Relaxed structures: Fm-3m NaF(100) on Fm-3m CaF2(111)

6 cells of NaF(100) on 5 of CaF2(111), with [01-1] along [1-21]; the film is strained by +3.4% and −0.5% in the plane and −0.3% along its normal. The learned potential PET-MAD placed the film on the substrate, for up to three pairs of terminations. DFT then relaxed up to 6 Å on each side of the interface, with the rest of the substrate held and the rest of the film rigid, and the same atoms of each slab alone.

The interface (30 Ca, 108 F and 48 Na atoms), relaxed in r2SCAN+rVV10:
186
Lattice="0 6.6465 0 -9.5934 -3.3233 0 0 0 50.4" pbc="T T F"
F -9.589 -3.321 7.55
F -7.67 0.002 7.55
F -3.833 0.002 7.55
F -5.752 3.325 7.55
F -1.914 3.325 7.55
Ca -7.673 -2.217 8.359
Ca -9.591 1.106 8.359
Ca -5.754 1.106 8.359
Ca -1.917 1.106 8.359
Ca -3.835 4.429 8.359
F -9.589 -1.108 9.15
F -5.752 -1.108 9.15
F -7.67 2.216 9.15
F -3.833 2.216 9.15
F -1.914 5.539 9.15
F -7.674 -2.216 10.692
F -5.756 1.107 10.692
F -1.918 1.107 10.692
F -3.837 4.43 10.692
F 0 4.43 10.692
Ca -5.76 -1.108 11.476
Ca -7.678 2.215 11.476
Ca -3.841 2.215 11.476
Ca -0.004 2.215 11.476
Ca -1.922 5.538 11.476
F -7.675 -0.002 12.264
F -3.837 -0.002 12.264
F -5.756 3.322 12.264
F -1.919 3.322 12.264
F 0 6.645 12.264
F -5.756 -1.108 13.836
F -7.675 2.215 13.836
F -3.837 2.216 13.836
F 0 2.215 13.836
F -1.919 5.539 13.836
Ca -7.675 0 14.619
Ca -3.837 0 14.619
Ca 0 0 14.619
Ca -5.756 3.323 14.619
Ca -1.919 3.323 14.619
F -7.675 -2.216 15.402
F -5.756 1.108 15.402
F -1.919 1.108 15.402
F -3.837 4.431 15.402
F 0 4.431 15.402
F -7.675 0 16.969
F -3.837 0 16.969
F 0 0 16.969
F -5.756 3.323 16.969
F -1.919 3.323 16.969
Ca -7.675 -2.216 17.752
Ca -5.756 1.108 17.752
Ca -1.919 1.108 17.752
Ca -3.837 4.431 17.752
Ca 0 4.431 17.752
F -5.756 -1.108 18.535
F -7.675 2.215 18.535
F -3.837 2.216 18.535
F 0 2.215 18.535
F -1.919 5.539 18.535
F -7.673 -2.213 20.101
F -5.759 1.109 20.102
F -1.92 1.113 20.101
F -3.837 4.432 20.101
F -0.001 4.432 20.101
Ca -5.768 -1.109 20.887
Ca -7.664 2.214 20.885
Ca -3.831 2.225 20.89
Ca -0.006 2.227 20.889
Ca -1.921 5.534 20.88
F -9.589 -3.312 21.643
F -3.848 0.008 21.65
F -7.69 -0.002 21.684
F -5.743 3.322 21.678
F -1.917 3.322 21.693
F -5.758 -1.101 23.212
F -7.679 2.23 23.204
F -3.833 2.214 23.244
F -1.918 5.566 23.187
F -0.009 2.209 23.253
Ca -9.58 3.312 23.936
Ca -7.713 -0.003 24.044
Ca -3.867 -0.008 23.951
Ca -5.716 3.32 24.03
Ca -1.914 3.323 24.082
F -5.824 1.131 24.738
F -3.792 4.49 24.73
F -0.029 4.493 24.732
F -7.615 -2.198 24.751
F -1.938 1.109 24.78
F -1.842 3.105 26.716
F -8.176 -0.236 26.756
F -5.108 3.08 26.768
Na -6.704 -1.937 26.889
F -4.951 -0.282 26.912
Na -6.573 1.387 26.897
Na -3.36 1.381 26.884
Na -0.276 1.384 26.902
Na -3.455 4.713 26.929
Na -0.222 4.71 26.939
F -1.819 -0.339 27.031
F -8.297 3.021 26.959
Na -5.052 3.063 29.144
F -6.641 -1.92 29.16
Na -8.214 -0.256 29.154
Na -5.015 -0.267 29.167
Na -1.834 -0.277 29.216
F -6.621 1.393 29.168
F -3.426 1.43 29.152
F -0.241 1.434 29.16
Na -8.246 3.053 29.186
Na -1.838 3.072 29.168
F -3.443 4.689 29.195
F -0.231 4.685 29.205
Na -6.63 -1.922 31.448
F -8.223 -0.262 31.449
F -5.027 -0.259 31.447
Na -3.438 1.409 31.449
F -5.04 3.062 31.445
F -1.835 -0.258 31.461
Na -6.631 1.4 31.451
Na -0.234 1.41 31.452
F -8.235 3.065 31.452
F -1.837 3.061 31.455
Na -3.438 4.716 31.461
Na -0.233 4.715 31.466
F -6.631 -1.921 33.732
Na -8.23 -0.259 33.732
Na -5.033 -0.259 33.732
Na -1.835 -0.259 33.732
F -6.631 1.403 33.732
F -3.434 1.403 33.732
F -0.236 1.403 33.732
Na -8.23 3.064 33.732
Na -5.033 3.064 33.732
Na -1.835 3.064 33.732
F -3.434 4.726 33.732
F -0.236 4.726 33.732
Na -6.631 -1.921 35.998
F -8.23 -0.259 35.998
F -5.033 -0.259 35.998
F -1.835 -0.259 35.998
Na -6.631 1.403 35.998
Na -3.434 1.403 35.998
Na -0.236 1.403 35.998
F -8.23 3.064 35.998
F -5.033 3.064 35.998
F -1.835 3.064 35.998
Na -3.434 4.726 35.998
Na -0.236 4.726 35.998
F -6.631 -1.921 38.265
Na -8.23 -0.259 38.265
Na -5.033 -0.259 38.265
Na -1.835 -0.259 38.265
F -6.631 1.403 38.265
F -3.434 1.403 38.265
F -0.236 1.403 38.265
Na -8.23 3.064 38.265
Na -5.033 3.064 38.265
Na -1.835 3.064 38.265
F -3.434 4.726 38.265
F -0.236 4.726 38.265
Na -6.625 -1.918 40.548
F -8.223 -0.256 40.543
F -5.025 -0.256 40.543
F -1.827 -0.256 40.543
Na -6.625 1.405 40.548
Na -3.427 1.405 40.548
Na -0.23 1.405 40.548
F -8.223 3.067 40.543
F -5.025 3.067 40.543
F -1.827 3.067 40.543
Na -3.427 4.729 40.548
Na -0.23 4.729 40.548
F -6.63 -1.923 42.845
Na -8.23 -0.262 42.812
Na -5.032 -0.262 42.812
Na -1.834 -0.262 42.812
F -6.63 1.4 42.845
F -3.432 1.4 42.845
F -0.234 1.401 42.845
Na -8.23 3.061 42.812
Na -5.032 3.061 42.812
Na -1.834 3.061 42.812
F -3.432 4.724 42.845
F -0.234 4.724 42.845

The strained slab of Fm-3m NaF(100) alone (48 F and 48 Na atoms), relaxed in r2SCAN+rVV10:
96
Lattice="0 6.6465 0 -9.5934 -3.3233 0 0 0 30.24" pbc="T T F"
F -8.226 -0.257 7.148
F -5.028 -0.257 7.148
F -1.83 -0.258 7.149
F -8.226 3.066 7.148
F -5.027 3.066 7.147
F -1.83 3.065 7.149
Na -6.626 -1.918 7.165
Na -6.628 1.404 7.164
Na -3.429 1.404 7.165
Na -0.232 1.403 7.165
Na -3.428 4.727 7.164
Na -0.231 4.726 7.165
F -6.628 -1.917 9.436
Na -8.229 -0.255 9.434
Na -5.03 -0.256 9.433
Na -1.83 -0.257 9.436
F -6.628 1.406 9.437
F -3.43 1.405 9.437
F -0.233 1.406 9.438
Na -8.227 3.067 9.433
Na -5.029 3.067 9.433
Na -1.832 3.066 9.434
F -3.43 4.729 9.437
F -0.233 4.729 9.438
Na -6.63 -1.916 11.716
F -8.229 -0.254 11.716
F -5.032 -0.254 11.716
F -1.834 -0.254 11.717
Na -6.631 1.406 11.717
Na -3.435 1.407 11.716
Na -0.236 1.408 11.717
F -8.229 3.069 11.716
F -5.031 3.069 11.715
F -1.834 3.069 11.716
Na -3.435 4.73 11.716
Na -0.237 4.731 11.716
F -6.632 -1.915 13.995
Na -8.231 -0.253 13.995
Na -5.033 -0.253 13.995
Na -1.835 -0.253 13.995
F -6.632 1.408 13.995
F -3.434 1.408 13.995
F -0.237 1.408 13.995
Na -8.231 3.07 13.995
Na -5.033 3.07 13.995
Na -1.835 3.07 13.995
F -3.434 4.732 13.995
F -0.237 4.732 13.995
Na -6.632 -1.915 16.261
F -8.231 -0.253 16.261
F -5.033 -0.253 16.261
F -1.835 -0.253 16.261
Na -6.632 1.408 16.261
Na -3.434 1.408 16.261
Na -0.237 1.408 16.261
F -8.231 3.07 16.261
F -5.033 3.07 16.261
F -1.835 3.07 16.261
Na -3.434 4.732 16.261
Na -0.237 4.732 16.261
F -6.632 -1.915 18.528
Na -8.231 -0.253 18.528
Na -5.033 -0.253 18.528
Na -1.835 -0.253 18.528
F -6.632 1.408 18.528
F -3.434 1.408 18.528
F -0.237 1.408 18.528
Na -8.231 3.07 18.528
Na -5.033 3.07 18.528
Na -1.835 3.07 18.528
F -3.434 4.732 18.528
F -0.237 4.732 18.528
Na -6.626 -1.912 20.811
F -8.224 -0.25 20.806
F -5.026 -0.25 20.806
F -1.828 -0.25 20.806
Na -6.626 1.411 20.811
Na -3.428 1.411 20.811
Na -0.23 1.411 20.811
F -8.224 3.073 20.806
F -5.026 3.073 20.806
F -1.828 3.073 20.806
Na -3.428 4.734 20.811
Na -0.23 4.734 20.811
F -6.63 -1.917 23.108
Na -8.231 -0.256 23.075
Na -5.033 -0.256 23.075
Na -1.835 -0.256 23.075
F -6.63 1.406 23.108
F -3.433 1.406 23.108
F -0.235 1.406 23.108
Na -8.231 3.067 23.075
Na -5.033 3.067 23.075
Na -1.835 3.067 23.075
F -3.433 4.729 23.108
F -0.235 4.729 23.108
